Relaxed point defects in Ti4SiN3 (P63/mmc)

Each is one defect in a periodic cell, named by the atoms that it adds and removes. Nearby atoms may have rearranged, and its site needn't be the most stable one. Unless it was free, the lattice is the bulk crystal's, which may come from another functional.

One Ti vacancy (N54Si18Ti71), relaxed in r2SCAN:
143
Lattice="-8.9697 0 0 4.4848 -7.768 0 0 0 22.5056" pbc="T T T"
N -5.978 -5.176 0.011
N -2.991 -5.176 0.011
N -7.472 -2.59 0.011
N -4.485 -2.589 0.018
N -1.498 -2.59 0.011
N -5.978 -0.003 0.011
N -2.992 -0.003 0.011
N 0 0 0.016
Ti -1.456 -6.019 1.226
Ti 1.456 -6.019 1.226
Ti 0 -3.498 1.226
Ti -4.485 -6.086 1.292
Ti -5.976 -3.45 1.266
Ti -2.994 -3.45 1.266
Ti -4.485 -0.868 1.266
Ti -7.513 -0.841 1.292
Ti -1.456 -0.841 1.292
N -2.948 -6.881 2.413
N 2.948 -6.881 2.413
N 0 -1.775 2.413
N 0 -6.906 2.462
N -4.485 -4.327 2.468
N -1.496 -4.315 2.462
N 1.496 -4.315 2.462
N -5.99 -1.721 2.468
N -2.98 -1.721 2.468
Ti -1.538 -7.751 3.587
Ti 1.538 -7.751 3.587
Ti -2.997 -5.225 3.587
Ti 0 -5.179 3.637
Ti 2.997 -5.225 3.587
Ti -4.485 -2.589 3.646
Ti -1.459 -2.56 3.587
Ti 1.459 -2.56 3.587
Si -4.485 -6.187 5.587
Si -1.562 -6.08 5.611
Si 1.562 -6.08 5.611
Si -6.029 -3.481 5.622
Si -2.941 -3.481 5.622
Si 0 -3.376 5.611
Si -7.601 -0.79 5.587
Si -4.485 -0.806 5.622
Si -1.369 -0.79 5.587
Ti -5.972 -5.183 7.645
Ti -2.997 -5.183 7.645
Ti 0 -5.179 7.609
Ti -7.475 -2.581 7.645
Ti -4.485 -2.589 7.61
Ti -1.495 -2.581 7.645
Ti -5.987 -0.004 7.645
Ti -2.983 -0.004 7.645
Ti 0 0 7.668
N -2.985 -6.902 8.812
N 0 -6.903 8.792
N 2.985 -6.902 8.812
N -4.485 -4.31 8.798
N -1.493 -4.317 8.792
N 1.493 -4.317 8.792
N -5.975 -1.729 8.798
N -2.995 -1.729 8.798
N 0 -1.732 8.812
Ti -4.485 -6.043 10.01
Ti -1.492 -6.04 10.007
Ti 1.492 -6.04 10.007
Ti -5.978 -3.451 10.003
Ti -2.992 -3.451 10.003
Ti 0 -3.456 10.007
Ti -7.475 -0.863 10.01
Ti -4.485 -0.865 10.003
Ti -1.494 -0.863 10.01
N 0 -5.179 11.248
N -4.485 -2.589 11.249
N -2.988 -5.177 11.25
N 2.988 -5.177 11.25
N -1.496 -2.592 11.25
N 1.496 -2.592 11.25
N -5.977 0 11.25
N -2.992 0 11.25
N 0 0 11.253
Ti -2.991 -6.905 12.494
Ti 0 -6.901 12.494
Ti 2.991 -6.905 12.494
Ti -4.485 -4.314 12.493
Ti -1.492 -4.317 12.494
Ti 1.492 -4.317 12.494
Ti -5.978 -1.727 12.493
Ti -2.991 -1.727 12.493
Ti 0 -1.725 12.494
N -4.485 -6.042 13.698
N -1.493 -6.041 13.701
N 1.493 -6.041 13.701
N -5.979 -3.452 13.698
N -2.991 -3.452 13.698
N 0 -3.454 13.701
N -7.475 -0.863 13.698
N -4.485 -0.864 13.698
N -1.495 -0.863 13.698
Ti -2.991 -5.179 14.858
Ti 0 -5.179 14.873
Ti 2.991 -5.179 14.858
Ti -4.485 -2.589 14.869
Ti -1.495 -2.588 14.858
Ti 1.495 -2.588 14.858
Ti -5.981 -0.001 14.858
Ti -2.989 -0.001 14.858
Ti 0 0 14.864
Si -2.985 -6.902 16.881
Si 0 -6.927 16.881
Si 2.985 -6.902 16.881
Si -4.485 -4.325 16.883
Si -1.514 -4.304 16.881
Si 1.514 -4.304 16.881
Si -5.988 -1.721 16.883
Si -2.982 -1.721 16.883
Si 0 -1.732 16.881
Ti -5.975 -5.177 18.908
Ti -2.994 -5.177 18.908
Ti 0 -5.179 18.874
Ti -7.471 -2.586 18.908
Ti -4.485 -2.589 18.891
Ti -1.498 -2.586 18.908
Ti -5.981 -0.004 18.908
Ti -2.989 -0.004 18.908
Ti 0 0 18.904
N -4.485 -6.041 20.073
N -1.498 -6.044 20.063
N 1.498 -6.044 20.063
N -5.979 -3.452 20.069
N -2.991 -3.452 20.069
N 0 -3.448 20.063
N -7.474 -0.864 20.073
N -4.485 -0.864 20.069
N -1.496 -0.864 20.073
Ti -2.998 -6.91 21.274
Ti 0 -6.89 21.266
Ti 2.998 -6.91 21.274
Ti -4.485 -4.313 21.277
Ti -1.482 -4.323 21.266
Ti 1.482 -4.323 21.266
Ti -5.977 -1.728 21.277
Ti -2.992 -1.728 21.277
Ti 0 -1.717 21.274
N 0 -5.179 22.468
